Relaxed point defects in Zr3Te2 (I4/mmm)

Each is one defect in a periodic cell, named by the atoms that it adds and removes. Nearby atoms may have rearranged, and its site needn't be the most stable one. Unless it was free, the lattice is the bulk crystal's, which may come from another functional.

One Zr vacancy (Te20Zr29), relaxed in r2SCAN+rVV10:
49
Lattice="-5.6304 -1.8768 -9.0868 5.6304 -5.6304 -9.0868 -9.3841 1.8768 27.2604" pbc="T T T"
Te 1.857 -5.653 -11.995
Te -1.847 -5.649 -11.99
Zr -3.737 -3.76 -10.867
Zr -5.582 -1.91 -9.091
Zr -1.747 -5.759 -9.047
Zr 1.738 -5.754 -9.049
Zr -3.748 -3.753 -7.33
Zr 0.004 -3.776 -7.309
Te -5.63 -1.882 -6.059
Te -1.919 -5.585 -5.996
Te 1.919 -5.589 -5.998
Te -0.004 -3.752 -3.019
Te -3.787 -3.727 -2.902
Zr -5.636 -5.654 -1.782
Zr -1.899 -5.622 -1.783
Zr -1.857 -1.881 -1.779
Zr -0.003 -3.75 0.002
Zr -7.374 -3.62 0.036
Zr -3.884 -3.617 0.04
Zr -5.633 -5.6 1.773
Zr -1.903 -1.875 1.775
Zr -5.632 -1.871 2.085
Te -0.002 -3.751 3.022
Te -7.549 -3.788 3.081
Te -3.715 -3.787 3.09
Te -5.64 -1.87 6.045
Te -9.393 -1.884 6.055
Te -1.858 -1.85 6.18
Zr -7.511 -3.754 7.288
Zr -3.748 -3.737 7.303
Zr -3.779 0.008 7.301
Zr -9.416 -1.92 9.079
Zr -5.68 -1.848 9.075
Zr -3.75 -3.744 10.838
Zr -7.516 0.006 10.838
Zr -7.51 -3.753 10.861
Zr -3.729 0.006 10.857
Te -9.391 -1.875 12.105
Te -5.634 -1.87 12.103
Te -3.751 -3.764 15.147
Te -11.256 0.009 15.142
Te -7.505 -0.003 15.157
Zr -9.381 -1.851 16.392
Zr -5.636 -1.895 16.399
Zr -11.232 0.048 18.165
Zr -7.505 -0.001 18.178
Zr -5.631 -1.885 19.928
Te -11.255 0.004 21.191
Te -7.504 0.001 21.198
